Relaxed structures: MgAgGaSe3

In MgAgGaSe3, every Ga atom was replaced by Al or Sc. Each began in the structure of MgAgGaSe3, and the atoms and the lattice relaxed within its symmetry.

MgAgGaSe3 (Cm), relaxed in PBEsol (GPAW):
{"group": "Cm", "cell": {"a": 13.686, "b": 4.085, "c": 5.972, "beta": 115.6}, "sites": [["Ag", "2a", 0.4989, 0.5, 0.996], ["Ga", "2a", 0.3396, 0, 0.3223], ["Mg", "2a", 0.1712, 0.5, 0.6744], ["Se", "2a", 0.0008, 0.5, 0.2659], ["Se", "2a", 0.1772, 0, 0.9361], ["Se", "2a", 0.3345, 0.5, 0.5594]]}

MgAgGaSe3 (Cm), relaxed in mBEEF (VASP):
{"group": "Cm", "cell": {"a": 13.786, "b": 4.092, "c": 6.071, "beta": 115.88}, "sites": [["Ag", "2a", 0.0004, 0, 0.0015], ["Ga", "2a", 0.1615, 0.5, 0.6817], ["Mg", "2a", 0.3279, 0, 0.3244], ["Se", "2a", 0.1686, 0, 0.4484], ["Se", "2a", 0.32, 0.5, 0.0666], ["Se", "2a", 0.4995, 0, 0.7233]]}

MgAgAlSe3 (Cm), relaxed in PBEsol (GPAW):
{"group": "Cm", "cell": {"a": 13.66, "b": 4.062, "c": 5.964, "beta": 115.67}, "sites": [["Ag", "2a", 0.0015, 0, 0.0052], ["Al", "2a", 0.1603, 0.5, 0.6773], ["Mg", "2a", 0.3287, 0, 0.3257], ["Se", "2a", 0.0003, 0.5, 0.7315], ["Se", "2a", 0.1663, 0, 0.4459], ["Se", "2a", 0.3209, 0.5, 0.0604]]}

MgAgAlSe3 (Cm), relaxed in mBEEF (VASP):
{"group": "Cm", "cell": {"a": 13.779, "b": 4.07, "c": 6.026, "beta": 115.8}, "sites": [["Ag", "2a", 0.5, 0.5, 0.0036], ["Al", "2a", 0.1612, 0.5, 0.6781], ["Mg", "2a", 0.3286, 0, 0.3265], ["Se", "2a", 0.0013, 0.5, 0.7217], ["Se", "2a", 0.1696, 0, 0.4535], ["Se", "2a", 0.317, 0.5, 0.0625]]}

MgAgScSe3 (Cm), relaxed in PBEsol (GPAW):
{"group": "Cm", "cell": {"a": 13.82, "b": 4.293, "c": 5.923, "beta": 115.05}, "sites": [["Ag", "2a", 0.4952, 0.5, 0.9902], ["Mg", "2a", 0.3326, 0, 0.3319], ["Sc", "2a", 0.1619, 0.5, 0.6676], ["Se", "2a", 0.1649, 0, 0.426], ["Se", "2a", 0.3256, 0.5, 0.0854], ["Se", "2a", 0.4975, 0, 0.7449]]}

MgAgScSe3 (Cm), relaxed in mBEEF (VASP):
{"group": "Cm", "cell": {"a": 14.089, "b": 4.3, "c": 6.062, "beta": 115.26}, "sites": [["Ag", "2a", 0.4948, 0.5, 0.9906], ["Mg", "2a", 0.3322, 0, 0.332], ["Sc", "2a", 0.1619, 0.5, 0.6708], ["Se", "2a", 0.1691, 0, 0.4302], ["Se", "2a", 0.324, 0.5, 0.0888], ["Se", "2a", 0.4959, 0, 0.7335]]}

MgAgScSe3 (Cm), held on the lattice of MgAgGaSe3, relaxed in r2SCAN (VASP):
{"group": "Cm", "cell": {"a": 13.755, "b": 4.076, "c": 6.024, "beta": 115.63}, "sites": [["Ag", "2a", 0.0062, 0, 0.9996], ["Mg", "2a", 0.1664, 0.5, 0.6645], ["Sc", "2a", 0.3378, 0, 0.3298], ["Se", "2a", 0.0038, 0.5, 0.2644], ["Se", "2a", 0.1756, 0, 0.9147], ["Se", "2a", 0.3324, 0.5, 0.581]]}

MgAgScSe3 (Cm), held on the lattice of MgAgGaSe3, relaxed in PBEsol (GPAW):
{"group": "Cm", "cell": {"a": 13.686, "b": 4.085, "c": 5.972, "beta": 115.6}, "sites": [["Ag", "2a", 0.0061, 0, 0.0026], ["Mg", "2a", 0.1665, 0.5, 0.6637], ["Sc", "2a", 0.3379, 0, 0.3305], ["Se", "2a", 0.0025, 0.5, 0.258], ["Se", "2a", 0.1743, 0, 0.9167], ["Se", "2a", 0.3349, 0.5, 0.5826]]}

MgAgScSe3 (Cm), held on the lattice of MgAgGaSe3, relaxed in mBEEF (VASP):
{"group": "Cm", "cell": {"a": 13.776, "b": 4.093, "c": 6.072, "beta": 115.89}, "sites": [["Ag", "2a", 0.4911, 0.5, 0.9943], ["Mg", "2a", 0.3335, 0, 0.3376], ["Sc", "2a", 0.164, 0.5, 0.6707], ["Se", "2a", 0.167, 0, 0.4175], ["Se", "2a", 0.325, 0.5, 0.0904], ["Se", "2a", 0.4972, 0, 0.7355]]}
